Relaxed structures: amorphous Y46Zr30Ta24 oxide

A learned potential made each cell by melting and quenching, and DFT then relaxed it at 0 K.

A cell of the glass, with its volume free (O64Ta8Y16Zr10), relaxed in r2SCAN+rVV10:
98
Lattice="10.9464 0 0 0 10.9464 0 0 0 10.9464" pbc="T T T"
O 4.528 2.116 0.137
O 10.143 6.78 0.089
O 7.275 2.746 0.237
Y 5.362 4.191 0.395
O 7.398 5.473 0.42
O 10.184 1.281 0.459
O 4.702 6.291 0.495
O 1.971 8.673 0.488
O 4.495 8.838 0.482
O 9.582 4.144 0.73
O 2.368 0.206 0.884
O 1.769 6.263 0.861
O 7.419 10.691 0.914
O 7.048 7.932 1.214
Zr 0.186 8.135 1.288
Y 2.601 2.233 1.538
O 0.939 3.809 1.816
Zr 10.246 2.526 1.895
Y 8.731 6.232 1.907
Zr 3.267 9.684 1.902
O 4.833 0.187 2.068
O 3.642 4.193 2.135
Y 6.658 1.735 2.158
Ta 7.514 9.456 2.347
O 9.248 8.711 2.384
O 6.071 3.88 2.506
Y 5.339 7.001 2.533
O 0.968 9.414 2.73
O 10.786 6.623 2.865
O 0.848 1.462 2.977
Y 1.834 5.532 2.984
O 8.655 2.438 3.055
O 3.223 7.695 3.087
O 5.906 8.921 3.402
O 7.319 6.478 3.48
O 7.331 0.076 3.589
Ta 4.63 3.879 3.787
O 2.956 10.365 3.885
Ta 0.946 10.829 4.012
O 5.232 2.105 4.21
O 2.694 3.552 4.408
O 4.93 5.631 4.363
Y 5.161 10.809 4.529
O 10.115 10.818 4.659
Y 8.539 1.362 4.964
Zr 2.678 8.375 4.99
O 1.523 6.473 5.072
Y 10.31 7.406 5.081
Zr 7.148 6.605 5.466
O 0.89 9.18 5.484
O 8.391 8.29 5.579
O 1.535 0.703 5.718
O 8.978 5.682 5.679
O 10.486 2.293 5.996
Zr 1.598 2.752 5.966
O 3.98 9.622 6.015
O 7.65 2.832 6.294
O 6.369 0.335 6.434
O 6.036 7.945 6.6
O 6.292 5.159 6.68
O 3.056 7.405 6.74
O 0.728 4.43 6.778
Zr 10.731 10.896 6.849
Y 9.437 4.042 7.04
O 3.382 4.852 6.986
O 8.79 0.487 7.125
Ta 1.751 6.024 7.136
O 0.061 7.005 7.288
Y 7.634 9.351 7.366
Ta 6.917 1.712 7.665
O 2.533 2.392 7.653
Zr 4.436 8.638 7.71
O 9.905 9.333 7.928
Ta 5.011 4.892 7.983
O 5.306 2.711 8.071
O 0.308 0.575 8.644
O 8.411 2.721 8.746
O 4.679 6.681 8.754
O 8.166 7.583 8.83
O 2.841 8.698 9.045
O 5.887 9.165 9.043
O 9.727 4.959 9.138
O 1.734 6.112 9.107
Zr 10.074 7.592 9.06
O 3.684 0.432 9.244
O 7.114 0.473 9.155
Ta 3.428 2.351 9.303
O 6.578 4.797 9.297
O 3.942 4.244 9.595
Y 9.298 0.269 9.793
Y 1.708 10.362 9.924
Y 6.442 7.213 10.145
Ta 8.225 4.077 10.196
O 1.906 2.722 10.39
Zr 3.103 7.196 10.485
O 10.533 9.273 10.471
Y 5.407 10.784 10.589
Y 0.603 4.776 10.656

A cell of the glass, with its volume free (O66Ta8Y16Zr11), relaxed in r2SCAN+rVV10:
101
Lattice="11.1883 0 0 0 11.1883 0 0 0 11.1883" pbc="T T T"
O 9.005 2 0.095
Zr 1.983 4.829 0.213
O 3.433 6.347 0.155
O 0.168 9.909 0.313
Y 5.025 4.688 0.421
Y 4.739 8.128 0.534
O 0.117 3.908 0.616
O 7.306 4.4 0.634
Y 7.949 6.832 0.569
O 6.014 10.954 0.641
Zr 0.572 7.946 0.737
O 2.932 0.939 0.821
Zr 4.721 1.335 1.398
O 6.791 8.445 1.49
O 3.151 4.22 1.714
O 1.084 6.103 1.887
O 9.051 10.307 1.997
O 9.031 5.83 2.33
O 5.55 5.678 2.447
O 3.8 8.183 2.412
O 5.674 2.635 2.633
Zr 10.668 4.852 2.579
O 11.118 8.377 2.633
Y 7.262 4.333 2.82
Zr 7.075 9.936 2.76
Y 3.434 6.047 2.912
O 9.57 3.149 2.988
O 4.961 10.927 2.962
O 2.191 10.099 3.302
Ta 10.124 9.613 3.524
O 7.577 0.528 3.755
Ta 3.857 9.45 3.827
O 10.661 0.282 3.94
O 8.516 8.713 3.957
Zr 9.154 1.705 4.315
O 3.388 1.922 4.339
O 5.936 9.14 4.326
Y 5.61 1.452 4.483
Y 1.698 0.524 4.604
O 10.895 5.231 4.613
O 7.447 3.022 4.698
O 3.354 5.054 4.839
O 3.886 7.63 4.831
O 7.534 5.736 4.95
O 1.165 2.74 5.294
O 10.818 8.922 5.324
Y 9.57 6.955 5.481
Zr 6.228 7.521 5.468
O 3.561 10.495 5.478
Ta 2.991 3.297 5.619
O 5.109 3.391 5.62
O 9.989 2.691 5.926
Ta 6.707 4.219 6.028
O 8.744 0.554 6.269
Ta 11.174 4.146 6.391
Zr 3.251 6.447 6.429
O 5.592 5.74 6.547
O 0.871 10.989 6.482
O 7.839 8.006 6.567
O 5.759 0.974 6.661
O 1.782 4.854 6.672
O 9.873 5.387 7.02
O 1.78 7.741 6.957
O 5.148 8.177 7.045
Ta 0.474 9.243 7.19
O 3.196 2.467 7.251
Y 4.594 10.286 7.323
O 7.322 3.135 7.425
Ta 7.493 1.117 7.531
Y 10.708 1.172 7.566
O 10.313 7.838 7.691
O 6.918 10.367 7.98
O 0.055 3.329 8.209
O 10.192 10.203 8.231
O 3.757 6.22 8.344
Zr 8.523 8.942 8.286
O 1.739 9.629 8.624
Y 5.908 6.538 8.733
O 8.954 1.631 8.752
Y 4.407 2.537 9.058
Y 10.131 6.163 9.182
O 8.098 7.21 9.23
O 4.308 0.188 9.298
O 5.935 4.293 9.328
Y 2.518 7.614 9.342
O 6.594 1.307 9.377
O 5.201 8.984 9.667
O 9.109 4.315 9.787
O 0.186 1.046 9.936
Ta 6.125 10.647 9.975
Zr 7.451 3.163 10.24
O 3.029 3.716 10.173
O 0.96 6.409 10.169
O 7.967 9.903 10.161
Zr 10.515 2.859 10.257
Y 1.929 10.873 10.586
O 5.983 6.582 10.856
O 5.44 2.496 11.143
O 9.994 7.409 11.145
Y 9.602 11.034 11.092
O 2.469 8.787 11.18

A cell of the glass, with its volume free (O65Ta9Y15Zr10), relaxed in r2SCAN+rVV10:
99
Lattice="10.9631 0 0 0 10.9631 0 0 0 10.9631" pbc="T T T"
O 3.267 3.794 0.107
O 7.547 4.611 0.363
Ta 9.798 8.771 0.46
O 9.251 2.801 0.623
O 10.385 0.114 0.682
Ta 3.937 10.709 0.877
O 0.815 2.921 1.008
O 5.47 9.487 1.142
O 8.104 9.469 1.141
O 0.969 6.032 1.188
O 3.785 6.691 1.215
O 6.434 6.812 1.22
O 6.448 2.085 1.268
O 2.68 9.388 1.43
Ta 10.437 1.667 1.78
Y 2.763 4.823 2.016
O 9.456 5.488 2.035
O 5.233 4.473 2.081
Zr 7.48 5.348 2.189
O 10.556 8.398 2.206
O 4.365 0.725 2.342
O 8.709 0.978 2.634
Zr 5.15 7.482 2.573
Y 6.975 10.497 2.732
O 0.705 0.906 3.038
Zr 5.028 2.649 2.974
Zr 0.007 6.456 2.98
O 3.044 2.985 3.117
Y 1.255 9.67 3.131
O 9.998 2.888 3.481
O 7.304 3.819 3.664
O 6.754 6.596 3.745
O 1.269 5.018 3.83
O 5.665 9.082 3.796
O 1.545 7.586 3.916
O 6.449 1.258 4.013
Ta 8.251 2.19 4.055
O 4.144 6.23 4.06
O 2.767 10.501 4.424
Y 1.156 2.836 4.455
O 8.304 9.947 4.486
O 9.547 6.381 4.683
O 4.942 3.22 4.955
Y 6.127 5.026 5.213
Zr 2.48 6.239 5.155
Y 7.359 8.126 5.305
Y 4.872 10.555 5.424
O 0.46 9.615 5.485
O 8.587 1.507 5.738
O 2.625 1.781 5.822
O 0.133 1.171 5.884
Ta 1.758 0.075 5.979
Zr 9.565 10.459 5.976
O 10.859 3.9 6.197
Ta 9.94 5.524 6.31
O 8.201 4.22 6.414
O 2.727 4.524 6.411
O 5.795 9.008 6.505
O 0.67 6.414 6.594
Zr 4.139 2.867 6.802
O 6.883 6.496 6.792
O 9.041 8.669 6.811
O 3.192 9.996 6.82
O 3.122 7.151 6.868
O 4.931 1.082 7.144
O 5.577 4.291 7.258
Y 9.772 2.435 7.489
Y 1.54 8.46 7.665
O 9.496 0.295 7.862
O 1.217 10.673 8.026
O 9.235 5.827 8.077
Y 4.99 7.644 8.053
Ta 7.242 4.696 8.174
Zr 2.16 5.395 8.26
O 2.967 2.54 8.613
Y 3.575 0.17 8.695
Y 8.326 7.738 8.67
O 8.608 3.547 9.067
O 1.181 6.918 9.089
O 6.463 8.815 9.187
O 3.749 6.001 9.304
O 6.66 6.156 9.251
O 3.323 8.904 9.281
O 0.216 1.888 9.401
O 6.16 3.51 9.544
O 0.993 4.304 9.536
Zr 10.667 10.937 9.463
O 8.974 9.574 9.769
O 7.772 0.953 9.981
O 5.068 0.196 10.294
Ta 1.94 2.695 10.277
O 0.463 9.125 10.384
Zr 6.906 10.151 10.475
O 9.407 7.098 10.708
O 2.575 0.835 10.767
Ta 7.455 2.645 10.753
Y 5.25 5.244 10.826
Y 2.307 7.663 10.828
Y 10.137 4.871 10.91

A cell of the glass, with its volume free (O64Ta8Y16Zr10), relaxed in r2SCAN+rVV10:
98
Lattice="10.9183 0 0 0 10.9183 0 0 0 10.9183" pbc="T T T"
O 10.432 1.307 0.088
O 5.233 7.563 0.097
O 7.584 5.8 0.163
O 2.345 3.923 0.319
O 4.079 1.702 0.459
Ta 9.358 6.601 0.516
O 10.357 5.001 0.626
O 0.151 7.546 0.925
Zr 4.273 3.647 1.134
O 7.757 0.915 1.328
O 1.479 10.511 1.325
Y 1.622 5.7 1.377
Y 6.224 10.086 1.425
O 2.747 8.093 1.647
Zr 7.867 2.935 1.746
Y 6.029 6.409 1.842
O 8.435 7.599 1.95
O 6.097 3.994 2.009
O 3.83 5.504 1.985
Y 2.789 1.016 2.473
Zr 0.978 8.812 2.476
O 10.101 9.717 2.481
O 4.905 0.332 2.726
O 9.593 2.829 2.691
O 5.807 8.389 2.663
O 3.675 2.917 2.913
O 8.179 5.011 2.859
O 1.297 4.806 3.327
Y 9.469 0.746 3.377
O 0.801 1.169 3.525
O 10.755 7.3 3.633
Ta 8.963 8.472 3.629
O 7.773 9.917 3.73
O 7.107 2.312 3.757
Y 10.134 4.697 3.897
Y 3.383 4.871 4.123
O 5.583 6.049 4.132
Zr 6.808 4.462 4.241
Zr 5.291 1.417 4.354
O 1.743 8.941 4.369
O 3.176 1.063 4.779
Y 6.02 8.357 4.777
O 5.041 3.554 4.986
O 8.072 7.412 4.984
O 10.144 9.252 5.102
Zr 1.114 1.799 5.355
O 5.361 10.458 5.384
O 9.735 1.136 5.51
O 2.173 6.305 5.567
Ta 0.507 7.812 5.578
O 8.157 4.574 5.69
O 10.722 3.435 5.754
O 4.157 8.075 5.848
O 2.499 3.455 5.91
O 10.572 6.024 5.856
Y 3.062 10.126 5.989
O 6.046 1.746 6.379
O 1.217 0.304 6.619
Zr 1.106 4.699 6.669
Y 8.59 2.604 6.831
Zr 4.812 3.311 7.012
O 1.811 8.477 7.004
Y 8.656 6.384 7.069
Y 10.076 10.509 7.078
Ta 3.315 7.068 7.153
O 10.247 8.077 7.216
O 4.143 5.298 7.325
Zr 6.114 10.823 7.327
O 6.523 8.799 7.386
O 8.044 0.218 7.644
O 6.552 3.657 7.94
O 4.082 10.749 7.93
O 1.725 6.216 8.071
O 9.739 1.805 8.465
O 1.084 3.822 8.476
O 8.939 4.552 8.502
O 3.873 2.594 8.617
O 6.943 6.307 8.563
O 4.142 7.866 8.719
Y 0.53 7.851 9.108
O 6.033 0.907 9.317
Y 2.941 4.647 9.325
Zr 6.276 8.074 9.253
O 10.415 10.024 9.37
Ta 7.112 4.562 9.534
Ta 4.142 0.861 9.634
O 2.075 0.994 9.669
O 9.447 7.134 9.667
Y 10.416 3.309 9.842
Y 8.365 0.59 9.934
O 1.926 9.228 10.001
O 5.28 4.46 10.256
O 7.261 9.473 10.293
O 2.467 6.609 10.403
Ta 0.79 0.005 10.494
O 8.024 3.116 10.552
O 4.343 10.054 10.719
Ta 3.408 8.244 10.801

A cell of the glass, with its volume free (O66Ta8Y16Zr11), relaxed in r2SCAN+rVV10:
101
Lattice="11.0715 0 0 0 11.0715 0 0 0 11.0715" pbc="T T T"
Y 7.24 0.274 0.01
O 7.274 7.195 0.025
Ta 10.482 1.815 0.089
O 10.925 8.125 0.186
O 3.141 10.155 0.328
Ta 3.053 4.395 0.432
O 7.141 4.597 0.765
O 4.387 7.802 0.988
O 8.821 1.447 1.09
Y 0.983 10.025 1.222
O 5.942 1.376 1.332
O 10.376 3.438 1.254
Y 3.884 1.024 1.457
Y 5.866 6.186 1.532
Y 8.898 8.304 1.55
O 4.335 4.569 1.84
O 1.683 4.791 1.773
O 0.235 1.129 1.852
O 1.873 8.155 2.038
Y 8.229 3.379 2.09
O 7.84 10.322 2.215
Ta 3.647 8.837 2.416
O 5.066 10.077 2.354
O 10.351 9.833 2.531
O 2.648 2.428 2.782
Zr 0.726 3.088 2.803
O 7.392 7.254 2.78
O 2.574 10.583 2.798
Zr 9.387 0.57 2.948
O 10.405 7.36 3.106
Zr 6.313 0.223 3.421
Y 1.362 6.476 3.441
O 7.613 1.711 3.48
O 4.593 1.278 3.735
O 8.391 4.83 3.712
O 9.981 2.463 3.833
Y 4.46 3.597 3.798
O 3.785 7.828 3.968
O 5.819 5.43 4.137
O 0.393 4.588 4.213
Zr 2.667 0.681 4.503
Ta 7.483 6.507 4.544
Zr 10.549 8.901 4.476
O 3.077 5.262 4.659
O 9.338 10.769 4.785
O 1.25 2.097 4.894
O 8.658 8.137 5.023
O 0.954 10.428 5.047
Zr 9.67 4.173 5.163
O 6.417 10.596 5.338
O 0.785 7.676 5.413
Zr 4.447 6.568 5.572
O 6.236 7.498 5.605
O 3.825 2.909 5.779
O 8.564 5.715 6.008
O 3.459 10.725 5.995
Y 1.87 3.96 6.06
Y 10.761 0.973 6.156
Zr 8.03 9.783 6.211
O 6.208 2.076 6.705
O 9.373 2.897 6.741
O 11.017 5.02 6.745
Y 1.932 9.254 6.828
O 9.953 9.167 6.89
O 5.017 5.282 7.147
O 3.23 7.275 7.058
Y 9.988 6.987 7.218
O 8.799 0.338 7.328
Y 5.225 0.004 7.356
O 0.812 2.548 7.489
Ta 4.797 3.231 7.476
O 0.865 11.005 7.807
O 6.859 9.424 7.861
O 3.008 4.189 8.077
Zr 7.774 2.081 8.157
O 3.998 1.702 8.279
Zr 10.573 3.863 8.405
O 0.505 8.182 8.535
O 8.109 7.016 8.554
O 3.661 9.945 8.629
Zr 3.689 6.047 8.734
O 6.201 3.532 8.764
Y 10.15 10.29 8.89
Y 1.961 1.486 9.02
O 6.604 0.82 9.085
O 8.734 3.732 9.174
O 10.602 5.844 9.244
O 5.256 7.523 9.241
Ta 7.122 8.341 9.489
O 9.28 1.218 9.726
Y 7.198 5.157 9.774
O 2.659 7.7 9.834
O 0.44 2.933 9.998
Ta 0.765 7.066 10.021
O 1.97 5.443 10.207
Ta 4.094 9 10.178
O 8.524 9.454 10.31
O 0.497 0.25 10.522
O 4.554 5.234 10.453
O 5.856 9.655 10.52
O 3.006 2.585 11.032

A cell of the glass, with its volume free (O64Ta8Y16Zr10), relaxed in r2SCAN+rVV10:
98
Lattice="10.9585 0 0 0 10.9585 0 0 0 10.9585" pbc="T T T"
O 3.942 2.499 0.236
Zr 5.32 7.53 0.283
O 1.179 3.833 0.425
O 7.083 0.373 0.534
Zr 5.982 2.223 0.725
Y 3.176 4.627 0.732
Y 2.201 10.297 0.809
O 0.577 1.111 0.86
Y 7.836 5.123 0.936
O 3.648 8.55 1.146
Y 10.634 7.202 1.32
O 5.453 4.196 1.45
Zr 8.595 10.488 1.724
Ta 0.578 2.763 1.768
O 1.619 6.388 1.851
O 6.332 6.711 1.937
O 9.833 3.57 1.976
O 9.06 6.187 2.514
O 9.613 8.832 2.502
O 7.046 9.517 2.471
O 3.186 0.302 2.565
O 6.264 1.518 2.625
O 3.813 5.848 2.606
O 2.369 3.177 2.684
Ta 2.748 7.708 2.8
O 1.299 8.983 2.81
Ta 5.541 5.2 3.162
Y 5.21 10.491 3.225
O 9.565 0.335 3.338
O 7.302 4.294 3.27
Y 7.669 7.678 3.547
O 4.325 8.543 3.588
O 0.413 2.35 3.826
Zr 9.431 4.572 3.798
Zr 2.516 1.513 4.08
Zr 10.625 9.598 4.163
Y 2.275 4.867 4.366
O 0.18 5.379 4.423
Y 6.705 2.431 4.545
O 4.792 4.041 4.474
O 5.985 6.493 4.587
O 2.603 7.03 4.589
O 4.6 1.238 4.743
O 1.038 0.196 4.92
O 8.927 2.791 4.887
O 8.614 5.908 5.125
Ta 10.259 1.461 5.223
O 8.909 8.594 5.151
O 6.209 9.325 5.302
O 2.473 2.854 5.613
Y 4.391 7.826 5.724
O 0.543 8.56 5.65
O 7.111 0.586 5.765
O 9.549 10.765 5.926
O 3.616 9.925 6.019
Y 10.369 6.769 6.086
Zr 5.106 0.168 6.448
Ta 7.824 9.746 6.419
Y 6.978 5.695 6.507
O 2.54 5.163 6.615
O 6.551 3.499 6.738
Y 4.337 3.67 6.707
O 10.851 1.984 6.876
Y 1.702 9.739 6.966
O 10.61 4.956 7.158
O 4.902 5.99 7.245
O 7.3 7.8 7.165
O 4.127 1.527 7.541
Y 1.319 3.545 7.53
O 2.794 7.926 7.638
O 6.295 10.257 7.799
O 8.274 5.461 8.396
Zr 3.164 6.149 8.399
O 8.598 9.533 8.373
O 10.127 7.41 8.525
O 0.348 10.337 8.615
O 8.472 1.24 8.694
Y 7.644 3.173 8.722
O 3.544 3.825 8.782
O 1.727 1.938 9.048
Ta 10.311 5.327 9.07
O 1.263 5.474 9.138
O 10.013 3.459 9.242
Zr 7.773 7.47 9.151
Ta 3.603 1.784 9.431
Y 10.583 1.346 9.468
Zr 7.241 10.857 9.532
O 5.823 1.61 9.575
Ta 10.262 9.099 9.648
O 3.331 0.03 10.047
O 6.333 8.808 10.073
O 6.685 6.245 10.335
O 3.921 6.339 10.361
O 9.468 10.656 10.665
O 9.724 5.748 10.834
O 8.923 8.194 10.773
O 7.511 3.241 10.906
O 0.682 8.748 10.886
